Relaxed structures: Fm-3m Ca(100) on Aem2 Bi2TeO5(100)

3 cells of Ca(100) on 1 of Bi2TeO5(100), with [001] along [001]; the film is strained by −1.1% and −1.4% in the plane and +1.4% along its normal. The learned potential PET-MAD placed the film on the substrate, for up to three pairs of terminations. DFT then relaxed up to 6 Å on each side of the interface, with the rest of the substrate held and the rest of the film rigid, and the same atoms of each slab alone.

The interface (Bi16Ca15O40Te8), relaxed in r2SCAN+rVV10:
79
Lattice="5.4944 0 0 2.7472 8.2197 0 0 0 48" pbc="T T F"
O 1.599 2.393 7.169
O 7.108 5.812 7.171
Bi 5.737 4.11 7.752
Te 2.973 1.324 7.865
Te 2.977 6.899 7.864
O 4.063 2.601 8.707
O 4.079 5.635 8.709
O 2.122 0.672 9.397
O 7.615 7.555 9.391
O 6.392 4.103 9.689
Bi 2.832 4.109 10.729
Bi 5.724 1.394 10.854
Bi 5.724 6.827 10.855
O 1.771 2.643 11.906
O 7.265 5.577 11.906
O 1.351 0 12.115
O 4.098 0 12.115
O 4.518 2.643 12.325
O 4.518 5.577 12.325
Bi 2.979 1.397 13.378
Bi 2.979 6.823 13.378
Bi 5.573 4.11 13.504
O 3.633 4.11 14.525
O 4.872 0.735 14.847
O 4.872 7.485 14.847
O 1.323 2.611 15.527
O 6.817 5.608 15.527
Te 5.772 1.31 16.371
Te 5.772 6.91 16.371
Bi 2.903 4.11 16.453
O 4.426 2.386 17.119
O 4.426 5.833 17.119
O 1.679 2.386 18.633
O 7.174 5.833 18.633
Bi 5.65 4.11 19.298
Te 3.025 1.31 19.381
Te 3.025 6.91 19.381
O 4.07 2.611 20.225
O 4.07 5.608 20.225
O 2.125 0.735 20.905
O 7.62 7.485 20.905
O 6.38 4.11 21.227
Bi 2.825 4.11 22.248
Bi 5.727 1.397 22.374
Bi 5.727 6.823 22.374
O 1.771 2.643 23.427
O 7.265 5.577 23.427
O 1.351 0 23.636
O 4.098 0 23.636
O 4.447 2.739 23.756
O 4.498 5.559 23.918
Bi 2.983 1.381 24.838
Bi 3.031 6.75 24.876
Bi 5.476 3.946 25.22
O 4.552 2.242 26.408
O 5.213 7.65 26.464
O 4.011 4.934 26.623
Bi 2.876 3.311 27.436
Te 1.857 0.167 28.056
O 3.212 7.195 28.313
Ca 4.839 5.329 28.828
O 6.83 4.61 29.33
O 5.696 7.5 29.287
Ca 7.553 6.592 30.047
Ca 2.527 3.385 30.558
O 3.674 5.197 30.966
Te 0.83 0.779 32.017
Ca 3.85 5.831 32.957
Ca 3.616 0.512 33.585
Ca 6.347 3.239 33.904
Ca 0.88 0.493 36.458
Ca 3.628 3.233 36.458
Ca 6.375 5.973 36.458
Ca 3.629 0.491 39.27
Ca 6.376 3.231 39.27
Ca 3.629 5.97 39.27
Ca 0.884 0.491 42.02
Ca 3.631 3.231 42.02
Ca 6.378 5.971 42.02

The strained slab of Fm-3m Ca(100) alone (Ca15), relaxed in r2SCAN+rVV10:
15
Lattice="5.4944 0 0 2.7472 8.2197 0 0 0 25.6" pbc="T T F"
Ca 2.605 1.78 7.253
Ca 5.353 4.52 7.253
Ca 2.605 7.26 7.253
Ca 5.348 1.78 9.982
Ca 2.601 4.52 9.982
Ca 5.348 7.26 9.982
Ca 2.6 1.782 12.785
Ca 5.347 4.522 12.785
Ca 2.6 7.261 12.785
Ca 5.348 1.78 15.597
Ca 2.601 4.519 15.597
Ca 5.348 7.259 15.597
Ca 2.604 1.78 18.347
Ca 5.351 4.52 18.347
Ca 2.604 7.26 18.347
